Relaxed structures: Fm-3m SrTe(100) on Fd-3m Ge(111)

3 cells of SrTe(100) on 5 of Ge(111), with [001] along [1-21]; the film is strained by +3.8% and −0.2% in the plane and −0.3% along its normal. The learned potential PET-MAD placed the film on the substrate, for up to three pairs of terminations. DFT then relaxed up to 6 Å on each side of the interface, with the rest of the substrate held and the rest of the film rigid, and the same atoms of each slab alone.

The interface (70 Ge, 5 H, 18 Sr and 18 Te atoms), relaxed in r2SCAN+rVV10:
111
Lattice="0 6.9296 0 -10.002 -3.4648 0 0 0 56" pbc="T T F"
H -7.991 -2.309 7.174
H -9.992 1.156 7.174
H -5.991 1.156 7.174
H -1.99 1.156 7.174
H -3.99 4.621 7.174
Ge -7.993 -2.308 8.715
Ge -9.993 1.157 8.715
Ge -5.992 1.157 8.715
Ge -1.992 1.157 8.715
Ge -3.992 4.622 8.715
Ge -9.994 -1.153 9.495
Ge -5.993 -1.153 9.495
Ge -7.994 2.312 9.495
Ge -3.993 2.312 9.495
Ge -1.992 5.776 9.495
Ge -9.995 -1.154 11.94
Ge -5.994 -1.154 11.94
Ge -7.994 2.31 11.94
Ge -3.993 2.311 11.94
Ge -1.993 5.775 11.94
Ge -7.995 0 12.762
Ge -3.994 0 12.762
Ge -9.995 3.465 12.762
Ge -5.994 3.465 12.762
Ge -1.993 3.465 12.762
Ge -8.002 0 15.211
Ge -4.001 0 15.211
Ge 0 0 15.211
Ge -6.001 3.465 15.211
Ge -2 3.465 15.211
Ge -8.002 -2.31 16.027
Ge -6.001 1.155 16.027
Ge -2 1.155 16.027
Ge -4.001 4.62 16.027
Ge 0 4.62 16.027
Ge -8.002 -2.31 18.477
Ge -6.001 1.155 18.477
Ge -2 1.155 18.477
Ge -4.001 4.62 18.477
Ge 0 4.62 18.477
Ge -6.001 -1.155 19.294
Ge -8.002 2.31 19.294
Ge -4.001 2.31 19.294
Ge 0 2.31 19.294
Ge -2 5.775 19.294
Ge -6.001 -1.155 21.744
Ge -8.002 2.31 21.744
Ge -4.001 2.31 21.744
Ge 0 2.31 21.744
Ge -2 5.775 21.744
Ge -8.002 0 22.561
Ge -4.001 0 22.561
Ge 0 0 22.561
Ge -6.001 3.465 22.561
Ge -2 3.465 22.561
Ge -8.009 -0.015 25.015
Ge -4.005 0.011 25.029
Ge 0 0.01 25.029
Ge -5.998 3.45 25.014
Ge -2.002 3.474 25.01
Ge -9.997 1.156 25.81
Ge -2.002 1.173 25.835
Ge -4.01 4.622 25.809
Ge -7.979 -2.321 25.856
Ge -6.028 1.145 25.854
Ge -8.068 -2.254 28.35
Ge -5.937 1.213 28.348
Ge -2 1.167 28.289
Ge -3.893 4.581 28.256
Ge -0.11 4.579 28.258
Ge -5.918 -1.17 29.002
Ge -8.086 2.293 29.003
Ge -3.933 2.336 29.233
Ge -0.068 2.335 29.237
Ge -2 5.816 29.167
Te -5.43 -1.152 31.807
Te -8.586 2.313 31.807
Sr -8.775 -1.158 32.077
Sr -5.242 2.307 32.072
Sr -2.008 5.783 32.219
Te -2.008 2.33 32.351
Te -8.649 -1.148 35.429
Sr -5.354 -1.148 35.417
Sr -8.669 2.317 35.417
Te -5.375 2.317 35.426
Sr -2.011 2.322 35.508
Te -2.011 5.788 35.494
Sr -8.679 -1.146 38.767
Te -5.345 -1.146 38.767
Te -8.679 2.319 38.767
Sr -5.345 2.319 38.767
Te -2.011 2.319 38.767
Sr -2.011 5.784 38.767
Te -8.679 -1.146 42.096
Sr -5.345 -1.146 42.096
Sr -8.679 2.319 42.096
Te -5.345 2.319 42.096
Sr -2.011 2.319 42.096
Te -2.011 5.784 42.096
Sr -8.672 -1.14 45.43
Te -5.34 -1.143 45.388
Te -8.675 2.322 45.388
Sr -5.338 2.325 45.43
Te -2.006 2.322 45.388
Sr -2.005 5.79 45.43
Sr -5.342 -1.143 48.629
Sr -8.676 2.322 48.629
Sr -2.008 2.322 48.629
Te -8.677 -1.141 48.754
Te -5.343 2.324 48.754
Te -2.009 5.788 48.754

The strained slab of Fm-3m SrTe(100) alone (18 Sr and 18 Te atoms), relaxed in r2SCAN+rVV10:
36
Lattice="0 6.9296 0 -10.002 -3.4648 0 0 0 30.24" pbc="T T F"
Te -5.349 -1.143 6.798
Te -8.684 2.321 6.798
Te -2.015 2.321 6.798
Sr -8.683 -1.146 6.922
Sr -5.349 2.319 6.922
Sr -2.015 5.784 6.922
Sr -5.35 -1.147 10.121
Sr -8.684 2.318 10.121
Sr -2.016 2.318 10.121
Te -8.684 -1.145 10.162
Te -5.35 2.32 10.162
Te -2.016 5.785 10.162
Sr -8.686 -1.148 13.455
Te -5.352 -1.148 13.455
Te -8.686 2.317 13.455
Sr -5.352 2.317 13.455
Te -2.018 2.317 13.455
Sr -2.018 5.781 13.455
Te -8.686 -1.148 16.784
Sr -5.352 -1.148 16.784
Sr -8.686 2.317 16.784
Te -5.352 2.317 16.784
Sr -2.018 2.317 16.784
Te -2.018 5.781 16.784
Sr -8.679 -1.142 20.119
Te -5.347 -1.145 20.076
Te -8.681 2.32 20.076
Sr -5.345 2.322 20.119
Te -2.013 2.32 20.076
Sr -2.011 5.787 20.119
Sr -5.348 -1.145 23.317
Sr -8.682 2.32 23.317
Sr -2.014 2.32 23.317
Te -8.683 -1.144 23.442
Te -5.349 2.321 23.442
Te -2.015 5.786 23.442
